Relaxed surfaces of AcAsS (P21/m)

Miller indices refer to the conventional cell with roughly a = 6.0 Å, b = 5.9 Å, c = 9.1 Å, beta = 91.0°. A slab's termination, or an adsorbate's site, needn't be the most stable one. Unless it was free, the lattice is the bulk crystal's, which may come from another functional.

A (001) slab (8 Ac, 8 As and 8 S atoms), relaxed in r2SCAN:
24
Lattice="5.9116 0 0 0 5.931 0 0 0 31.7533" pbc="T T F"
S 1.478 0.047 7.863
S 4.434 3.01 7.917
Ac 4.434 0.054 8.569
Ac 1.478 3.018 8.768
As 3.177 4.716 11.274
As 5.691 4.716 11.274
As 0.217 1.222 11.359
As 2.738 1.222 11.359
Ac 4.434 2.888 13.921
Ac 1.478 5.844 14.05
S 1.478 2.896 14.728
S 4.434 5.861 14.684
S 4.434 2.897 17.025
S 1.478 5.863 17.069
Ac 4.434 5.88 17.703
Ac 1.478 2.905 17.832
As 3.173 4.571 20.395
As 5.694 4.571 20.395
As 0.221 1.077 20.479
As 2.735 1.077 20.479
Ac 4.434 2.775 22.985
Ac 1.478 5.739 23.184
S 1.478 2.783 23.837
S 4.434 5.746 23.89

A (201) slab (16 Ac, 16 As and 16 S atoms), relaxed in r2SCAN with the first 24 atoms held:
48
Lattice="5.9116 0 0 0 19.2773 0 0 0 25.5022" pbc="T T F"
Ac 1.478 6.067 10.741
Ac 4.434 15.831 10.708
S 4.434 5.471 10.963
S 1.478 15.068 10.976
As 0.222 9.044 11.116
As 2.734 9.044 11.116
As 3.178 18.917 11.578
As 5.689 18.917 11.578
S 1.478 3.213 11.732
S 4.434 12.894 11.719
Ac 4.434 2.617 11.953
Ac 1.478 12.131 11.987
Ac 4.434 7.147 13.515
Ac 1.478 16.66 13.549
S 1.478 6.384 13.783
S 4.434 16.064 13.77
As 0.222 0.36 13.924
As 2.734 0.36 13.924
As 3.178 10.234 14.386
As 5.689 10.234 14.386
S 4.434 4.21 14.526
S 1.478 13.807 14.539
Ac 1.478 3.447 14.795
Ac 4.434 13.211 14.761
S 1.478 4.548 8.053
Ac 4.434 5.177 8.126
S 4.434 14.244 8.074
Ac 1.478 14.834 8.13
As 3.186 8.334 8.793
As 5.681 8.334 8.793
As 0.322 17.948 8.79
As 2.634 17.948 8.79
S 4.434 2.402 8.936
S 1.478 12.047 8.941
Ac 4.434 11.336 9.138
Ac 1.478 1.65 9.169
Ac 4.434 17.627 16.333
Ac 1.478 7.941 16.365
S 4.434 7.23 16.562
S 1.478 16.875 16.566
As 3.277 1.329 16.712
As 5.59 1.329 16.712
As 0.23 10.943 16.709
As 2.725 10.943 16.709
Ac 4.434 4.443 17.372
S 1.478 5.033 17.428
Ac 1.478 14.101 17.376
S 4.434 14.73 17.449

A (20-1) slab (16 Ac, 16 As and 16 S atoms), relaxed in r2SCAN with the first 24 atoms held:
48
Lattice="5.9116 0 0 0 19.1068 0 0 0 25.4376" pbc="T T F"
Ac 1.478 12.019 10.733
Ac 4.434 2.586 10.779
S 1.478 3.198 10.95
S 4.434 12.794 10.964
As 0.222 18.709 11.046
As 2.734 18.709 11.046
As 3.178 9.074 11.559
As 5.689 9.074 11.559
S 1.478 14.989 11.641
S 4.434 5.477 11.655
Ac 1.478 6.09 11.826
Ac 4.434 15.764 11.872
Ac 1.478 1.587 13.565
Ac 4.434 11.262 13.612
S 4.434 2.362 13.797
S 1.478 11.874 13.783
As 0.222 8.278 13.879
As 2.734 8.278 13.879
As 3.178 17.75 14.391
As 5.689 17.75 14.391
S 1.478 4.558 14.474
S 4.434 14.153 14.487
Ac 4.434 5.333 14.705
Ac 1.478 14.765 14.659
S 4.434 4.075 8.016
S 1.478 13.563 8.022
Ac 1.478 3.388 8.107
Ac 4.434 12.907 8.136
As 3.177 0.383 8.751
As 5.691 0.383 8.751
S 1.478 6.194 8.839
As 0.299 9.806 8.792
As 2.657 9.806 8.792
S 4.434 15.728 8.826
Ac 1.478 16.465 9
Ac 4.434 6.956 9.052
Ac 4.434 0.886 16.438
Ac 1.478 10.395 16.385
S 1.478 1.623 16.611
As 3.255 7.545 16.645
As 5.613 7.545 16.645
S 4.434 11.158 16.599
As 0.221 16.968 16.687
As 2.735 16.968 16.687
Ac 1.478 4.445 17.301
Ac 4.434 13.963 17.33
S 4.434 3.789 17.415
S 1.478 13.277 17.421
